Relaxed crystal structures

Pd4Se (P-421c), relaxed in HSE06:
{"group": "P-42_1c", "cell": {"a": 5.256, "c": 5.675}, "sites": [["Pd", "8e", 0.3653, 0.2316, 0.1585], ["Se", "2a", 0, 0, 0]]}

PdSe (P42/mmc), relaxed in HSE06:
{"group": "P4_2/mmc", "cell": {"a": 3.714, "c": 6.348}, "sites": [["Pd", "2c", 0, 0.5, 0], ["Se", "2e", 0, 0, 0.25]]}

Pd16Se7 (I-43m), relaxed in HSE06:
{"group": "I-43m", "cell": {"a": 9.229}, "sites": [["Pd", "8c", 0.1219, 0.1219, 0.1219], ["Pd", "24g", 0.1723, 0.1723, 0.4213], ["Se", "8c", 0.3484, 0.3484, 0.3484], ["Se", "6b", 0, 0.5, 0.5]]}

Pd3Se (Cmcm), relaxed in HSE06:
{"group": "Cmcm", "cell": {"a": 7.654, "b": 5.574, "c": 6.189}, "sites": [["Pd", "4a", 0, 0, 0], ["Pd", "8g", 0.3018, 0.1697, 0.25], ["Se", "4c", 0, 0.3271, 0.25]]}

Pd7Se4 (P-43m), relaxed in r2SCAN:
{"group": "P-43m", "cell": {"a": 5.911}, "sites": [["Pd", "1b", 0.5, 0.5, 0.5], ["Pd", "3c", 0, 0.5, 0.5], ["Pd", "3d", 0.5, 0, 0], ["Se", "4e", 0.2421, 0.2421, 0.2421]]}

Pd7Se (Fm-3m), relaxed in HSE06:
{"group": "Fm-3m", "cell": {"a": 7.872}, "sites": [["Se", "4a", 0, 0, 0], ["Pd", "4b", 0.5, 0.5, 0.5], ["Pd", "24d", 0, 0.25, 0.25]]}

PdSe (P42/mbc), relaxed in HSE06:
{"group": "P4_2/mbc", "cell": {"a": 11.63, "c": 7.069}, "sites": [["Pd", "8g", 0.1129, 0.6129, 0.25], ["Pd", "8h", 0.0445, 0.1328, 0], ["Pd", "8h", 0.2309, 0.3588, 0], ["Se", "8g", 0.4038, 0.9038, 0.25], ["Se", "16i", 0.1112, 0.8236, 0.2225]]}

Pd7Se4 (P-43m), relaxed in HSE06:
{"group": "P-43m", "cell": {"a": 5.885}, "sites": [["Pd", "1b", 0.5, 0.5, 0.5], ["Pd", "3c", 0, 0.5, 0.5], ["Pd", "3d", 0.5, 0, 0], ["Se", "4e", 0.2434, 0.2434, 0.2434]]}

Pd7Se4 (P21212), relaxed in HSE06:
{"group": "P2_12_12", "cell": {"a": 7.029, "b": 10.359, "c": 5.253}, "sites": [["Pd", "2a", 0, 0, 0.1788], ["Pd", "4c", 0.0878, 0.2255, 0.4937], ["Pd", "4c", 0.1204, 0.6334, 0.8394], ["Pd", "4c", 0.1915, 0.4172, 0.1499], ["Se", "2a", 0, 0, 0.6688], ["Se", "2b", 0, 0.5, 0.4986], ["Se", "4c", 0.1726, 0.781, 0.185]]}
